Relaxed structures from a DFT study of Br on Te's site at the coherent twin boundary on (111) in CdTe (F-43m)

They can include metastable forms and reference structures, such as a clean host or a free molecule. Learned potentials proposed many of the starting structures, and made any amorphous part.

A guest at one site (BrCd120Te119, charge +1), relaxed in r2SCAN:
240
Lattice="13.9106 -8.0313 0 0 16.0625 0 0 0 37.8799" pbc="T T T"
Te 6.959 -4.019 2.82
Te 11.6 -4.02 2.836
Te 0.002 0 2.841
Te 4.636 0 2.841
Te 9.278 -0.001 2.819
Te 2.319 4.014 2.841
Te 6.949 4.011 2.836
Te 11.59 4.012 2.82
Te -0.001 8.035 2.82
Te 4.639 8.035 2.819
Te 9.27 8.03 2.82
Te 2.319 12.054 2.837
Cd 6.964 -1.343 3.747
Cd 2.319 6.702 3.747
Cd 11.585 6.688 3.747
Cd 2.319 -1.335 3.776
Cd 11.595 -1.338 3.757
Cd 0.004 2.675 3.776
Cd 4.635 2.675 3.776
Cd 9.274 2.674 3.757
Cd 13.909 2.678 3.757
Cd 6.953 6.694 3.756
Cd 4.64 10.71 3.757
Cd 9.275 10.705 3.757
Te 13.896 -5.346 6.648
Te 6.972 -1.348 6.597
Te 11.592 -1.335 6.606
Te 4.652 2.685 6.648
Te 9.277 2.676 6.606
Te 13.909 2.675 6.606
Te 2.319 6.711 6.597
Te 6.957 6.696 6.606
Te 11.577 6.683 6.597
Te 4.64 10.706 6.606
Te 9.271 10.707 6.606
Te 2.319 14.708 6.648
Cd 2.318 1.339 7.414
Cd 4.667 -2.687 7.541
Cd 6.979 1.318 7.541
Cd 13.882 5.344 7.541
Cd 0.007 5.385 7.542
Cd 4.632 5.385 7.541
Cd 11.569 9.349 7.542
Cd 9.286 -2.684 7.56
Cd 11.593 1.339 7.559
Cd 9.263 5.348 7.559
Cd 2.319 9.383 7.559
Cd 6.956 9.37 7.559
Te 4.66 -2.652 10.393
Te 9.291 -2.687 10.407
Br 2.318 1.339 10.413
Te 6.944 1.307 10.393
Te 11.592 1.338 10.407
Te 9.256 5.344 10.406
Te 0.033 5.361 10.393
Te 4.604 5.362 10.393
Te 13.887 5.379 10.393
Te 11.604 9.339 10.393
Te 2.319 9.391 10.407
Te 6.956 9.37 10.407
Cd 13.791 -5.284 11.401
Cd 6.988 -1.357 11.393
Cd 11.603 -1.34 11.362
Cd 9.268 2.668 11.362
Cd 13.905 2.687 11.362
Cd 4.764 2.751 11.403
Cd 2.318 6.731 11.392
Cd 6.944 6.692 11.362
Cd 11.558 6.676 11.393
Cd 4.643 10.718 11.362
Cd 9.281 10.699 11.362
Cd 2.318 14.573 11.405
Te 2.318 -1.307 14.197
Te 6.973 -1.348 14.212
Te 11.605 -1.342 14.193
Te 0.027 2.662 14.195
Te 4.61 2.662 14.196
Te 9.264 2.668 14.193
Te 13.907 2.691 14.193
Te 2.318 6.713 14.212
Te 6.942 6.689 14.193
Te 11.575 6.683 14.212
Te 4.64 10.722 14.193
Te 9.284 10.7 14.193
Cd 11.598 -4.019 15.145
Cd 6.949 4.013 15.146
Cd 2.318 12.054 15.146
Cd 4.664 -0.015 15.166
Cd 9.292 -0.003 15.162
Cd 13.905 0.018 15.162
Cd 2.318 4.047 15.166
Cd 11.58 4.002 15.162
Cd 4.642 8.049 15.162
Cd 9.256 8.028 15.162
Cd 13.883 8.017 15.166
Cd 6.967 12.034 15.162
Te 13.909 -8.031 17.988
Te 6.96 -4.018 17.989
Te 11.6 -4.02 17.974
Te 4.637 0 17.988
Te 9.278 -0.002 17.989
Te 2.318 4.017 17.988
Te 6.947 4.011 17.975
Te 11.587 4.013 17.989
Te -0.001 8.037 17.989
Te 4.637 8.037 17.989
Te 9.268 8.029 17.989
Te 2.318 12.056 17.975
Cd 9.281 -2.681 18.937
Cd 13.908 -2.672 18.941
Cd 2.318 1.339 18.941
Cd 6.96 1.338 18.941
Cd 9.265 5.35 18.938
Cd 4.638 5.36 18.941
Cd 13.907 5.351 18.941
Cd 2.318 9.379 18.938
Cd 11.586 9.369 18.941
Cd 4.64 13.382 18.941
Cd 11.592 1.339 18.951
Cd 6.955 9.37 18.951
Te 11.592 -6.693 21.771
Te 4.637 -2.677 21.771
Te 9.277 -2.679 21.769
Te 2.318 1.339 21.771
Te 6.955 1.338 21.771
Te 11.592 1.339 21.779
Te 0 5.355 21.771
Te 4.636 5.355 21.771
Te 9.27 5.352 21.769
Te 2.318 9.374 21.769
Te 6.955 9.37 21.779
Te -0.001 13.386 21.771
Cd 9.275 -5.354 22.726
Cd 2.318 -1.339 22.723
Cd 6.958 -1.34 22.72
Cd 11.592 -1.34 22.726
Cd -0.001 2.677 22.723
Cd 4.636 2.677 22.723
Cd 9.272 2.677 22.726
Cd 2.318 6.696 22.72
Cd 6.954 6.692 22.726
Cd 11.589 6.691 22.72
Cd 0 10.71 22.726
Cd 4.635 10.71 22.726
Te 9.274 -5.355 25.559
Te 2.318 -1.338 25.557
Te 6.955 -1.339 25.555
Te 11.592 -1.339 25.559
Te 0 2.677 25.557
Te 4.636 2.677 25.557
Te 9.272 2.677 25.559
Te 2.318 6.693 25.555
Te 6.954 6.692 25.559
Te 11.591 6.692 25.555
Te 0 10.709 25.559
Te 4.636 10.709 25.559
Cd 6.955 -4.015 26.51
Cd 11.593 -4.017 26.51
Cd -0.001 -0.001 26.509
Cd 4.637 -0.001 26.509
Cd 9.273 -0.001 26.51
Cd 2.318 4.016 26.509
Cd 6.954 4.015 26.51
Cd 11.591 4.016 26.51
Cd 0 8.031 26.51
Cd 4.635 8.031 26.51
Cd 9.274 8.03 26.51
Cd 2.318 12.048 26.51
Te 6.956 -4.016 29.353
Te 11.594 -4.017 29.353
Te -0.001 -0.001 29.353
Te 4.638 -0.001 29.353
Te 9.274 -0.002 29.353
Te 2.318 4.016 29.353
Te 6.954 4.014 29.353
Te 11.591 4.015 29.353
Te 0.001 8.031 29.353
Te 4.636 8.031 29.353
Te 9.273 8.03 29.353
Te 2.318 12.048 29.353
Cd 9.275 -5.356 30.296
Cd 2.319 -1.338 30.297
Cd 6.956 -1.339 30.299
Cd 11.593 -1.34 30.296
Cd 0.001 2.676 30.297
Cd 4.636 2.676 30.297
Cd 9.273 2.676 30.296
Cd 2.319 6.693 30.299
Cd 6.954 6.691 30.296
Cd 11.592 6.692 30.299
Cd 0 10.709 30.296
Cd 4.637 10.709 30.296
Te 9.276 -5.356 33.137
Te 2.319 -1.338 33.139
Te 6.957 -1.34 33.14
Te 11.595 -1.341 33.137
Te 0.001 2.676 33.139
Te 4.636 2.676 33.139
Te 9.272 2.675 33.137
Te 2.319 6.694 33.14
Te 6.953 6.691 33.137
Te 11.591 6.691 33.14
Te 0 10.711 33.137
Te 4.637 10.71 33.137
Cd 11.594 -6.694 34.079
Cd 4.637 -2.676 34.079
Cd 9.277 -2.679 34.077
Cd 2.319 1.338 34.081
Cd 6.954 1.337 34.079
Cd 11.592 1.338 34.07
Cd 0.002 5.353 34.079
Cd 4.636 5.353 34.079
Cd 9.271 5.352 34.077
Cd 2.319 9.373 34.077
Cd 6.956 9.369 34.07
Cd 0.001 13.387 34.079
Te 11.595 -6.695 36.926
Te 4.638 -2.675 36.926
Te 9.28 -2.681 36.923
Te 2.319 1.338 36.928
Te 6.953 1.336 36.926
Te 11.593 1.338 36.915
Te 9.268 5.35 36.923
Te 0.003 5.352 36.926
Te 4.635 5.352 36.926
Te 2.319 9.376 36.923
Te 6.956 9.369 36.915
Te 0 13.388 36.926
Cd 6.958 -4.017 37.851
Cd 11.598 -4.019 37.864
Cd 0.002 0 37.867
Cd 4.636 0 37.867
Cd 9.276 -0.002 37.851
Cd 2.319 4.013 37.867
Cd 6.951 4.012 37.864
Cd 11.59 4.014 37.851
Cd 0.001 8.033 37.851
Cd 4.637 8.033 37.851
Cd 9.272 8.029 37.851
Cd 2.319 12.052 37.864

A guest at one site (BrCd120Te119, charge +1), relaxed in r2SCAN:
240
Lattice="13.9106 -8.0313 0 0 16.0625 0 0 0 37.8799" pbc="T T T"
Te 6.959 -4.018 2.821
Te 11.59 -4.017 2.821
Te 9.289 -0.008 2.813
Te 11.596 4.014 2.821
Te 0 8.035 2.821
Te 4.637 8.048 2.813
Te 9.275 8.035 2.821
Te 13.897 8.023 2.813
Te 2.316 12.045 2.821
Te 4.637 -0.014 2.856
Te 2.307 4.023 2.856
Te 6.968 4.023 2.856
Cd 4.637 2.678 3.628
Cd 6.984 -1.347 3.748
Cd 9.296 2.657 3.75
Cd 2.326 6.721 3.749
Cd 6.949 6.721 3.749
Cd 2.291 14.716 3.749
Cd 9.275 -5.354 3.77
Cd 13.89 -5.374 3.75
Cd 11.605 -1.345 3.768
Cd 11.581 6.686 3.768
Cd 0.001 10.709 3.77
Cd 4.638 10.722 3.768
Te 9.274 -5.354 6.612
Te 2.346 -1.342 6.596
Te 6.928 -1.342 6.595
Te 11.58 -1.331 6.609
Te 0.013 2.702 6.596
Br 4.637 2.677 6.624
Te 9.263 2.702 6.596
Te 2.301 6.671 6.596
Te 6.973 6.671 6.595
Te 11.605 6.7 6.609
Te 0 10.709 6.612
Te 4.637 10.693 6.609
Cd 11.599 -6.686 7.57
Cd 9.266 -2.675 7.57
Cd 13.883 -2.662 7.595
Cd 2.195 1.265 7.619
Cd 7.083 1.264 7.621
Cd 11.587 1.345 7.57
Cd 9.302 5.369 7.595
Cd 4.637 5.507 7.621
Cd 2.316 9.362 7.569
Cd 6.959 9.362 7.57
Cd 0.009 13.388 7.57
Cd 4.637 13.353 7.594
Te 11.595 -6.691 10.406
Te 9.271 -2.675 10.406
Te 13.905 -2.673 10.421
Te 2.331 1.347 10.417
Te 6.942 1.346 10.417
Te 11.589 1.34 10.406
Te 4.637 5.339 10.417
Te 9.278 5.358 10.421
Te 2.318 9.367 10.406
Te 6.955 9.367 10.406
Te 0.003 13.387 10.406
Te 4.637 13.38 10.42
Cd 9.273 -5.354 11.365
Cd 13.9 -5.349 11.372
Cd 6.956 -1.35 11.372
Cd 11.582 -1.333 11.374
Cd 4.636 2.676 11.402
Cd 9.283 2.683 11.372
Cd 2.31 6.699 11.372
Cd 6.963 6.699 11.373
Cd 11.601 6.698 11.374
Cd 0 10.708 11.365
Cd 4.636 10.698 11.373
Cd 2.318 14.714 11.372
Te 9.273 -5.354 14.194
Te 2.317 -1.335 14.198
Te 6.957 -1.335 14.198
Te 11.593 -1.338 14.2
Te 0.002 2.674 14.198
Te 4.637 2.678 14.215
Te 9.271 2.674 14.198
Te 2.322 6.693 14.198
Te 6.952 6.693 14.198
Te 11.591 6.693 14.2
Te 0 10.709 14.194
Te 4.636 10.71 14.2
Cd 6.957 -4.015 15.152
Cd 11.591 -4.017 15.152
Cd 4.637 -0.007 15.16
Cd 9.276 -0.001 15.159
Cd 2.311 4.02 15.16
Cd 6.962 4.02 15.16
Cd 11.592 4.014 15.152
Cd 0.001 8.033 15.152
Cd 4.637 8.035 15.159
Cd 9.272 8.033 15.152
Cd 13.907 8.03 15.159
Cd 2.316 12.048 15.152
Te 6.955 -4.015 17.983
Te 11.592 -4.016 17.983
Te -0.001 0 17.988
Te 4.636 -0.001 17.989
Te 9.274 0 17.988
Te 2.317 4.016 17.989
Te 6.955 4.016 17.989
Te 11.591 4.015 17.983
Te 0 8.031 17.983
Te 4.636 8.032 17.988
Te 9.272 8.031 17.983
Te 2.317 12.048 17.983
Cd 11.59 -6.693 18.937
Cd 9.274 -2.679 18.937
Cd 13.908 -2.676 18.938
Cd 2.317 1.338 18.939
Cd 6.955 1.338 18.939
Cd 11.593 1.339 18.937
Cd 4.636 5.355 18.939
Cd 9.275 5.355 18.938
Cd 13.909 5.353 18.937
Cd 2.317 9.371 18.937
Cd 6.956 9.371 18.937
Cd 4.636 13.383 18.938
Te 11.591 -6.692 21.771
Te 4.637 -2.677 21.772
Te 9.273 -2.677 21.771
Te 2.318 1.339 21.773
Te 6.955 1.339 21.773
Te 11.592 1.339 21.771
Te -0.001 5.355 21.772
Te 4.637 5.354 21.773
Te 9.274 5.355 21.772
Te 2.318 9.37 21.772
Te 6.955 9.371 21.771
Te 0 13.385 21.771
Cd 9.273 -5.354 22.72
Cd 2.318 -1.339 22.719
Cd 6.955 -1.339 22.719
Cd 11.591 -1.338 22.72
Cd -0.001 2.677 22.719
Cd 4.636 2.677 22.721
Cd 9.274 2.677 22.719
Cd 2.318 6.693 22.719
Cd 6.955 6.694 22.719
Cd 11.592 6.693 22.719
Cd 0 10.709 22.72
Cd 4.637 10.708 22.719
Te 9.274 -5.354 25.558
Te 2.318 -1.338 25.557
Te 6.955 -1.338 25.558
Te 11.592 -1.338 25.557
Te 0 2.676 25.557
Te 4.637 2.677 25.559
Te 9.273 2.676 25.557
Te 2.319 6.693 25.557
Te 6.955 6.693 25.557
Te 11.592 6.693 25.557
Te 0 10.708 25.558
Te 4.637 10.708 25.557
Cd 6.955 -4.015 26.504
Cd 11.593 -4.016 26.504
Cd 0 0 26.507
Cd 4.637 0 26.505
Cd 9.274 0 26.507
Cd 2.318 4.016 26.505
Cd 6.955 4.016 26.505
Cd 11.591 4.016 26.504
Cd 0 8.031 26.504
Cd 4.637 8.031 26.507
Cd 9.273 8.031 26.504
Cd 2.319 12.048 26.504
Te 6.956 -4.014 29.351
Te 11.594 -4.016 29.351
Te 4.637 0.001 29.353
Te 9.276 -0.001 29.354
Te 2.319 4.015 29.353
Te 6.955 4.015 29.353
Te 11.591 4.015 29.352
Te 0.002 8.03 29.351
Te 4.637 8.033 29.354
Te 9.272 8.03 29.351
Te 2.319 12.049 29.351
Te -0.001 16.062 29.354
Cd 9.274 -5.354 30.286
Cd 2.319 -1.337 30.293
Cd 6.956 -1.337 30.293
Cd 11.595 -1.34 30.292
Cd 0.002 2.676 30.293
Cd 4.637 2.677 30.293
Cd 9.273 2.677 30.293
Cd 2.32 6.692 30.293
Cd 6.955 6.692 30.293
Cd 11.59 6.691 30.292
Cd 0.001 10.708 30.286
Cd 4.637 10.711 30.292
Te 9.274 -5.354 33.131
Te 2.318 -1.336 33.139
Te 6.956 -1.336 33.139
Te 11.598 -1.341 33.138
Te 0.002 2.676 33.139
Te 4.637 2.677 33.139
Te 9.272 2.676 33.139
Te 2.321 6.692 33.139
Te 6.954 6.692 33.139
Te 11.587 6.69 33.138
Te 0 10.708 33.131
Te 4.637 10.715 33.138
Cd 4.637 -2.672 34.078
Cd 9.276 -2.678 34.066
Cd 2.32 1.34 34.077
Cd 6.954 1.34 34.077
Cd 11.594 1.338 34.066
Cd 0.005 5.352 34.078
Cd 4.637 5.352 34.077
Cd 9.269 5.352 34.078
Cd 2.319 9.372 34.065
Cd 6.956 9.372 34.066
Cd 11.591 9.369 34.066
Cd -0.001 13.385 34.066
Te 4.637 -2.67 36.93
Te 9.276 -2.68 36.915
Te 2.32 1.339 36.93
Te 6.955 1.339 36.93
Te 11.596 1.338 36.914
Te 0.007 5.35 36.93
Te 4.637 5.353 36.93
Te 9.268 5.35 36.93
Te 13.909 5.351 36.915
Te 2.318 9.373 36.914
Te 6.957 9.373 36.914
Te 11.589 9.369 36.914
Cd 9.28 -0.004 37.841
Cd 4.637 8.038 37.841
Cd 13.905 8.028 37.841
Cd 6.958 -4.015 37.85
Cd 11.593 -4.018 37.85
Cd 4.637 0.004 37.867
Cd 2.323 4.013 37.866
Cd 6.951 4.013 37.866
Cd 11.592 4.013 37.85
Cd 0.003 8.032 37.851
Cd 9.272 8.032 37.851
Cd 2.317 12.048 37.85

A guest at one site (BrCd120Te119, charge +1), relaxed in r2SCAN:
240
Lattice="13.9106 -8.0313 0 0 16.0625 0 0 0 37.8799" pbc="T T T"
Te 6.956 -4.012 2.829
Te 11.595 -4.017 2.829
Te 0 0 2.827
Te 4.637 0.001 2.833
Te 9.274 0 2.827
Te 2.32 4.016 2.833
Te 6.955 4.016 2.833
Te 11.59 4.014 2.829
Te 0.004 8.03 2.829
Te 4.637 8.032 2.827
Te 9.271 8.03 2.829
Te 2.319 12.051 2.829
Cd 9.274 -5.354 3.759
Cd 2.317 -1.335 3.767
Cd 6.957 -1.335 3.767
Cd 11.593 -1.339 3.758
Cd 0.002 2.675 3.767
Cd 4.637 2.678 3.767
Cd 9.273 2.675 3.767
Cd 2.322 6.693 3.767
Cd 6.953 6.693 3.767
Cd 11.592 6.693 3.758
Cd 0.001 10.709 3.759
Cd 4.637 10.71 3.758
Te 9.275 -5.354 6.608
Te 2.318 -1.333 6.618
Te 6.957 -1.333 6.618
Te 11.591 -1.337 6.607
Te 0.004 2.674 6.618
Te 4.638 2.677 6.624
Te 9.271 2.674 6.618
Te 2.324 6.692 6.618
Te 6.951 6.692 6.618
Te 11.595 6.694 6.607
Te 0.001 10.709 6.608
Te 4.638 10.707 6.607
Cd 11.591 -6.693 7.547
Cd 9.276 -2.679 7.547
Cd 13.909 -2.675 7.537
Cd 11.595 1.338 7.547
Cd 9.277 5.356 7.537
Cd 2.319 9.372 7.547
Cd 6.957 9.372 7.547
Cd -0.001 13.384 7.547
Cd 4.638 13.383 7.537
Cd 2.322 1.34 7.563
Cd 6.954 1.34 7.563
Cd 4.638 5.351 7.563
Te 9.277 -2.681 10.403
Te 13.898 -2.67 10.395
Te 2.305 1.33 10.436
Te 6.97 1.33 10.437
Te 11.597 1.338 10.403
Te 4.638 5.37 10.437
Te 9.288 5.362 10.395
Te 13.909 5.351 10.403
Te 2.318 9.373 10.403
Te 6.958 9.373 10.403
Te 11.589 9.369 10.403
Te 4.638 13.37 10.395
Cd 4.637 2.677 11.201
Cd 13.888 -5.335 11.332
Cd 6.95 -1.369 11.331
Cd 9.297 2.697 11.331
Cd 2.291 6.703 11.332
Cd 6.985 6.702 11.331
Cd 2.325 14.694 11.331
Cd 9.275 -5.354 11.353
Cd 11.583 -1.333 11.353
Cd 11.603 6.699 11.353
Cd 0.001 10.708 11.353
Cd 4.638 10.696 11.353
Te 9.275 -5.355 14.194
Te 2.302 -1.317 14.178
Te 6.973 -1.317 14.178
Te 11.608 -1.347 14.194
Te 0.012 2.651 14.178
Br 4.638 2.676 14.197
Te 9.264 2.651 14.178
Te 2.347 6.695 14.178
Te 6.928 6.696 14.178
Te 11.578 6.683 14.194
Te 0.001 10.708 14.194
Te 4.638 10.725 14.194
Cd 6.961 -4.007 15.149
Cd 11.599 -4.024 15.149
Cd 11.587 4.007 15.149
Cd 0.011 8.03 15.149
Cd 9.265 8.03 15.149
Cd 2.315 12.056 15.149
Cd 4.638 -0.145 15.195
Cd 9.303 -0.017 15.172
Cd 2.195 4.087 15.195
Cd 7.083 4.088 15.196
Cd 13.883 8.014 15.172
Cd 4.638 8.064 15.172
Te 6.958 -4.004 17.98
Te 11.602 -4.025 17.98
Te 4.637 0.032 17.988
Te 9.291 -0.01 17.994
Te 2.347 3.998 17.987
Te 6.928 3.998 17.988
Te 11.583 4.006 17.98
Te 0.013 8.026 17.98
Te 4.637 8.049 17.994
Te 9.262 8.026 17.98
Te 13.895 8.021 17.994
Te 2.317 12.059 17.98
Cd 4.637 -2.671 18.932
Cd 9.285 -2.691 18.947
Cd 11.609 1.334 18.948
Cd 0.007 5.349 18.932
Cd 9.268 5.35 18.933
Cd 13.9 5.341 18.947
Cd 2.314 9.385 18.947
Cd 6.961 9.385 18.947
Cd 11.576 9.365 18.947
Cd 2.289 1.321 18.956
Cd 6.986 1.32 18.956
Cd 4.637 5.388 18.956
Te 4.637 -2.669 21.762
Te 9.278 -2.681 21.775
Te 2.317 1.337 21.777
Te 6.957 1.337 21.777
Te 11.597 1.335 21.775
Te 0.008 5.349 21.762
Te 9.266 5.349 21.762
Te 4.637 5.355 21.777
Te 13.906 5.351 21.775
Te 2.319 9.374 21.774
Te 6.955 9.374 21.775
Te 11.588 9.366 21.774
Cd 9.274 -5.355 22.735
Cd 13.905 -5.356 22.728
Cd 6.959 -1.344 22.728
Cd 11.6 -1.344 22.724
Cd 4.637 2.676 22.728
Cd 9.28 2.676 22.728
Cd 2.316 6.697 22.728
Cd 6.958 6.697 22.728
Cd 11.585 6.687 22.724
Cd 0 10.707 22.735
Cd 4.637 10.716 22.724
Cd 2.315 14.718 22.728
Te 9.273 -5.355 25.563
Te 2.318 -1.34 25.557
Te 6.955 -1.34 25.558
Te 11.595 -1.341 25.555
Te -0.001 2.676 25.558
Te 4.636 2.676 25.557
Te 9.274 2.676 25.558
Te 2.318 6.692 25.558
Te 6.955 6.692 25.558
Te 11.589 6.69 25.555
Te 0 10.708 25.563
Te 4.636 10.711 25.555
Cd 6.954 -4.016 26.516
Cd 11.592 -4.016 26.516
Cd 4.636 -0.001 26.513
Cd 9.276 -0.002 26.511
Cd 2.317 4.015 26.513
Cd 6.955 4.015 26.513
Cd 11.591 4.015 26.516
Cd -0.001 8.03 26.516
Cd 4.636 8.034 26.511
Cd 9.273 8.03 26.516
Cd 13.907 8.029 26.511
Cd 2.319 12.046 26.516
Te 6.954 -4.016 29.355
Te 11.592 -4.016 29.355
Te -0.001 -0.001 29.351
Te 4.636 0 29.352
Te 9.274 -0.001 29.351
Te 2.318 4.015 29.352
Te 6.955 4.015 29.352
Te 11.591 4.016 29.355
Te 0 8.031 29.355
Te 4.636 8.032 29.351
Te 9.273 8.031 29.355
Te 2.318 12.047 29.355
Cd 9.273 -5.354 30.301
Cd 2.317 -1.338 30.301
Cd 6.956 -1.338 30.301
Cd 11.592 -1.339 30.302
Cd 0 2.676 30.301
Cd 4.636 2.677 30.3
Cd 9.273 2.676 30.301
Cd 2.319 6.693 30.301
Cd 6.954 6.693 30.301
Cd 11.592 6.693 30.302
Cd 0 10.708 30.301
Cd 4.636 10.708 30.302
Te 9.273 -5.354 33.139
Te 2.318 -1.338 33.139
Te 6.955 -1.338 33.139
Te 11.592 -1.339 33.14
Te 0 2.677 33.139
Te 4.637 2.677 33.138
Te 9.273 2.677 33.139
Te 2.319 6.693 33.139
Te 6.954 6.693 33.139
Te 11.591 6.693 33.14
Te 0 10.708 33.139
Te 4.637 10.709 33.14
Cd 11.592 -6.693 34.082
Cd 4.637 -2.676 34.081
Cd 9.274 -2.677 34.082
Cd 2.319 1.339 34.082
Cd 6.955 1.339 34.082
Cd 11.592 1.339 34.082
Cd 0.001 5.354 34.081
Cd 4.637 5.354 34.082
Cd 9.273 5.354 34.081
Cd 2.318 9.37 34.082
Cd 6.955 9.37 34.082
Cd 0 13.385 34.082
Te 11.591 -6.693 36.924
Te 4.637 -2.675 36.924
Te 9.275 -2.677 36.924
Te 2.319 1.339 36.924
Te 6.955 1.339 36.924
Te 11.593 1.338 36.924
Te 0.001 5.354 36.924
Te 4.637 5.354 36.924
Te 9.272 5.354 36.924
Te 2.319 9.371 36.924
Te 6.955 9.371 36.924
Te -0.001 13.385 36.924
Cd 6.956 -4.013 37.863
Cd 11.594 -4.016 37.863
Cd 0 0 37.86
Cd 4.637 0.001 37.865
Cd 9.274 0 37.861
Cd 2.319 4.016 37.865
Cd 6.955 4.016 37.865
Cd 11.591 4.015 37.863
Cd 0.002 8.031 37.863
Cd 4.637 8.031 37.86
Cd 9.272 8.031 37.863
Cd 2.318 12.049 37.863
